Relaxed structures from a DFT study of the etch step Br2(g) → Br and Br, at the surface (Br2 breaking its Br-Br bond) on bare anatase TiO2(001)

They can include metastable forms and reference structures, such as a clean host or a free molecule. Learned potentials proposed many of the starting structures, and made any amorphous part.

A slab (72 O and 36 Ti atoms), relaxed in r2SCAN+rVV10 with the first 54 atoms held:
108
Lattice="11.3252 0 0 0 11.3252 0 0 0 25" pbc="T T F"
O 3.769 2.027 6
O 7.544 2.027 6
O 11.319 2.027 6
O 3.769 5.802 6
O 7.544 5.802 6
O 11.319 5.802 6
O 3.769 9.577 6
O 7.544 9.577 6
O 11.319 9.577 6
Ti 3.769 3.681 6.552
Ti 7.544 3.681 6.552
Ti 11.319 3.681 6.552
Ti 3.769 7.456 6.552
Ti 7.544 7.456 6.552
Ti 11.319 7.456 6.552
Ti 3.769 11.231 6.552
Ti 7.544 11.231 6.552
Ti 11.319 11.231 6.552
O 1.882 0.134 6.915
O 5.657 0.134 6.915
O 9.432 0.134 6.915
O 1.882 3.909 6.915
O 5.657 3.909 6.915
O 9.432 3.909 6.915
O 1.882 7.684 6.915
O 5.657 7.684 6.915
O 9.432 7.684 6.915
O 3.769 3.637 8.476
O 7.544 3.637 8.476
O 11.319 3.637 8.476
O 3.769 7.412 8.476
O 7.544 7.412 8.476
O 11.319 7.412 8.476
O 3.769 11.187 8.476
O 7.544 11.187 8.476
O 11.319 11.187 8.476
Ti 1.881 3.761 8.87
Ti 5.657 3.761 8.87
Ti 9.432 3.761 8.87
Ti 1.881 7.536 8.87
Ti 5.657 7.536 8.87
Ti 9.432 7.536 8.87
Ti 1.881 11.311 8.87
Ti 5.657 11.311 8.87
Ti 9.432 11.311 8.87
O 1.881 1.839 9.29
O 5.657 1.839 9.29
O 9.432 1.839 9.29
O 1.881 5.614 9.29
O 5.657 5.614 9.29
O 9.432 5.614 9.29
O 1.881 9.389 9.29
O 5.657 9.389 9.29
O 9.432 9.389 9.29
O 1.885 3.727 10.857
O 5.661 3.726 10.857
O 9.435 3.726 10.856
O 1.885 7.502 10.857
O 5.661 7.502 10.857
O 9.436 7.501 10.857
O 1.885 11.277 10.857
O 5.66 11.276 10.857
O 9.436 11.277 10.857
Ti 1.885 1.874 11.276
Ti 5.66 1.875 11.276
Ti 9.435 1.876 11.276
Ti 1.885 5.649 11.275
Ti 5.661 5.65 11.276
Ti 9.435 5.651 11.276
Ti 1.885 9.424 11.276
Ti 5.66 9.425 11.276
Ti 9.435 9.426 11.276
O 3.773 1.746 11.668
O 7.548 1.746 11.669
O 11.322 1.746 11.669
O 3.773 5.521 11.668
O 7.548 5.521 11.669
O 11.323 5.521 11.669
O 3.772 9.296 11.669
O 7.548 9.297 11.669
O 11.322 9.296 11.669
O 1.885 2.026 13.231
O 5.66 2.026 13.231
O 9.435 2.026 13.231
O 1.885 5.801 13.231
O 5.66 5.801 13.231
O 9.435 5.801 13.231
O 1.885 9.576 13.231
O 5.66 9.576 13.231
O 9.435 9.576 13.231
Ti 3.772 1.795 13.592
Ti 7.548 1.795 13.592
Ti 11.322 1.795 13.592
Ti 3.772 5.57 13.592
Ti 7.548 5.57 13.592
Ti 11.323 5.57 13.592
Ti 3.772 9.345 13.592
Ti 7.547 9.345 13.592
Ti 11.322 9.345 13.592
O 3.772 0.143 14.146
O 7.548 0.143 14.147
O 11.322 0.144 14.146
O 3.773 3.919 14.146
O 7.547 3.918 14.146
O 11.323 3.919 14.147
O 3.772 7.694 14.147
O 7.548 7.694 14.147
O 11.322 7.694 14.147

A slab (2 Br, 72 O and 36 Ti atoms), relaxed in r2SCAN+rVV10 with the first 54 atoms held:
110
Lattice="11.3252 0 0 0 11.3252 0 0 0 25" pbc="T T F"
O 3.769 2.027 6
O 7.544 2.027 6
O 11.319 2.027 6
O 3.769 5.802 6
O 7.544 5.802 6
O 11.319 5.802 6
O 3.769 9.577 6
O 7.544 9.577 6
O 11.319 9.577 6
Ti 3.769 3.681 6.552
Ti 7.544 3.681 6.552
Ti 11.319 3.681 6.552
Ti 3.769 7.456 6.552
Ti 7.544 7.456 6.552
Ti 11.319 7.456 6.552
Ti 3.769 11.231 6.552
Ti 7.544 11.231 6.552
Ti 11.319 11.231 6.552
O 1.882 0.134 6.915
O 5.657 0.134 6.915
O 9.432 0.134 6.915
O 1.882 3.909 6.915
O 5.657 3.909 6.915
O 9.432 3.909 6.915
O 1.882 7.684 6.915
O 5.657 7.684 6.915
O 9.432 7.684 6.915
O 3.769 3.637 8.476
O 7.544 3.637 8.476
O 11.319 3.637 8.476
O 3.769 7.412 8.476
O 7.544 7.412 8.476
O 11.319 7.412 8.476
O 3.769 11.187 8.476
O 7.544 11.187 8.476
O 11.319 11.187 8.476
Ti 1.881 3.761 8.87
Ti 5.657 3.761 8.87
Ti 9.432 3.761 8.87
Ti 1.881 7.536 8.87
Ti 5.657 7.536 8.87
Ti 9.432 7.536 8.87
Ti 1.881 11.311 8.87
Ti 5.657 11.311 8.87
Ti 9.432 11.311 8.87
O 1.881 1.839 9.29
O 5.657 1.839 9.29
O 9.432 1.839 9.29
O 1.881 5.614 9.29
O 5.657 5.614 9.29
O 9.432 5.614 9.29
O 1.881 9.389 9.29
O 5.657 9.389 9.29
O 9.432 9.389 9.29
O 1.868 7.508 10.846
O 5.673 7.507 10.847
O 1.943 3.721 10.868
O 5.599 3.72 10.868
O 9.434 3.718 10.856
O 9.433 7.501 10.859
O 1.854 11.276 10.855
O 5.689 11.275 10.854
O 9.436 11.288 10.86
Ti 1.904 1.872 11.27
Ti 5.643 1.872 11.27
Ti 9.435 1.879 11.293
Ti 1.912 5.647 11.288
Ti 5.626 5.647 11.289
Ti 9.432 5.649 11.279
Ti 1.861 9.411 11.259
Ti 5.681 9.412 11.26
Ti 9.434 9.429 11.272
O 3.77 9.303 11.647
O 3.772 1.636 11.671
O 0.022 1.785 11.695
O 7.527 1.783 11.691
O 7.544 5.495 11.664
O 11.319 5.494 11.663
O 3.769 5.607 11.691
O 7.555 9.3 11.666
O 11.31 9.3 11.666
O 9.435 2.015 13.243
O 9.432 5.798 13.234
O 1.861 5.904 13.203
O 5.674 5.891 13.209
O 1.879 9.536 13.21
O 5.661 9.54 13.21
O 9.433 9.612 13.229
O 1.959 2.025 13.273
O 5.593 2.015 13.261
Ti 3.77 9.39 13.547
Ti 3.773 1.551 13.615
Ti 0.014 1.824 13.608
Ti 7.532 1.82 13.607
Ti 0.002 5.577 13.577
Ti 7.536 5.574 13.578
Ti 7.553 9.356 13.598
Ti 11.312 9.357 13.598
Ti 3.767 5.98 13.691
O 0.026 0.168 14.142
O 7.52 0.165 14.142
O 0.03 3.915 14.123
O 7.512 3.911 14.123
O 7.571 7.712 14.143
O 11.291 7.714 14.146
O 3.764 11.237 14.148
O 3.771 7.779 14.307
O 3.75 4.685 14.784
Br 3.889 2.865 15.977
Br 4.098 0.897 17.366

A slab (2 Br, 72 O and 36 Ti atoms), relaxed in r2SCAN+rVV10 with the first 54 atoms held:
110
Lattice="11.3252 0 0 0 11.3252 0 0 0 25" pbc="T T F"
O 3.769 2.027 6
O 7.544 2.027 6
O 11.319 2.027 6
O 3.769 5.802 6
O 7.544 5.802 6
O 11.319 5.802 6
O 3.769 9.577 6
O 7.544 9.577 6
O 11.319 9.577 6
Ti 3.769 3.681 6.552
Ti 7.544 3.681 6.552
Ti 11.319 3.681 6.552
Ti 3.769 7.456 6.552
Ti 7.544 7.456 6.552
Ti 11.319 7.456 6.552
Ti 3.769 11.231 6.552
Ti 7.544 11.231 6.552
Ti 11.319 11.231 6.552
O 1.882 0.134 6.915
O 5.657 0.134 6.915
O 9.432 0.134 6.915
O 1.882 3.909 6.915
O 5.657 3.909 6.915
O 9.432 3.909 6.915
O 1.882 7.684 6.915
O 5.657 7.684 6.915
O 9.432 7.684 6.915
O 3.769 3.637 8.476
O 7.544 3.637 8.476
O 11.319 3.637 8.476
O 3.769 7.412 8.476
O 7.544 7.412 8.476
O 11.319 7.412 8.476
O 3.769 11.187 8.476
O 7.544 11.187 8.476
O 11.319 11.187 8.476
Ti 1.881 3.761 8.87
Ti 5.657 3.761 8.87
Ti 9.432 3.761 8.87
Ti 1.881 7.536 8.87
Ti 5.657 7.536 8.87
Ti 9.432 7.536 8.87
Ti 1.881 11.311 8.87
Ti 5.657 11.311 8.87
Ti 9.432 11.311 8.87
O 1.881 1.839 9.29
O 5.657 1.839 9.29
O 9.432 1.839 9.29
O 1.881 5.614 9.29
O 5.657 5.614 9.29
O 9.432 5.614 9.29
O 1.881 9.389 9.29
O 5.657 9.389 9.29
O 9.432 9.389 9.29
O 1.882 3.727 10.857
O 5.663 3.727 10.857
O 9.435 3.725 10.857
O 1.873 7.502 10.854
O 5.672 7.502 10.854
O 9.435 7.502 10.858
O 1.901 11.278 10.86
O 5.643 11.277 10.86
O 9.435 11.278 10.856
Ti 1.891 1.873 11.278
Ti 5.652 1.874 11.278
Ti 9.434 1.876 11.279
Ti 1.878 5.649 11.272
Ti 5.666 5.649 11.272
Ti 9.435 5.651 11.276
Ti 1.882 9.422 11.274
Ti 5.662 9.423 11.274
Ti 9.435 9.428 11.276
O 7.545 1.746 11.674
O 11.324 1.746 11.674
O 3.772 1.787 11.679
O 3.772 5.542 11.657
O 7.55 5.52 11.668
O 11.319 5.52 11.668
O 3.772 9.277 11.664
O 7.547 9.304 11.667
O 11.322 9.304 11.667
O 1.89 2.008 13.236
O 5.654 2.007 13.236
O 9.434 2.012 13.237
O 1.882 5.796 13.226
O 5.661 5.796 13.226
O 9.434 5.792 13.233
O 1.886 9.554 13.23
O 5.657 9.555 13.23
O 9.435 9.569 13.23
Ti 3.772 1.846 13.625
Ti 7.546 1.784 13.596
Ti 11.323 1.784 13.596
Ti 3.772 5.578 13.572
Ti 7.548 5.561 13.593
Ti 11.321 5.561 13.593
Ti 3.772 9.312 13.581
Ti 7.547 9.338 13.594
Ti 11.321 9.338 13.594
O 0.002 0.129 14.144
O 3.772 0.091 14.124
O 7.542 0.129 14.144
O 0 3.908 14.139
O 3.772 3.904 14.083
O 7.543 3.907 14.139
O 3.772 7.659 14.14
O 7.549 7.686 14.143
O 11.319 7.686 14.143
Br 3.766 1.253 16.219
Br 3.76 2.858 17.962
